Relaxed surfaces of TiPd4Zn3 (P21)

Miller indices refer to the conventional cell with roughly a = 4.7 Å, b = 5.5 Å, c = 9.3 Å, beta = 107.4°. A slab's termination, or an adsorbate's site, needn't be the most stable one. Unless it was free, the lattice is the bulk crystal's, which may come from another functional.

A (001) slab (8 Pd, 2 Ti and 6 Zn atoms), relaxed in r2SCAN:
16
Lattice="4.7895 0 0 0 5.4592 0 0 0 21.5642" pbc="T T F"
Zn 3.823 4.099 7.378
Zn 1.462 0.105 7.461
Zn 3.89 1.449 7.505
Pd 1.364 2.922 7.501
Pd 3.127 2.662 9.645
Pd 3.103 5.365 9.561
Pd 0.724 1.263 9.676
Ti 0.721 3.972 9.786
Ti 2.269 1.243 11.778
Pd 2.265 3.993 11.888
Pd 4.652 5.392 11.919
Pd 4.675 2.635 12.004
Pd 1.625 0.192 14.063
Zn 1.527 2.834 14.103
Zn 3.889 4.179 14.059
Zn 3.956 1.37 14.187
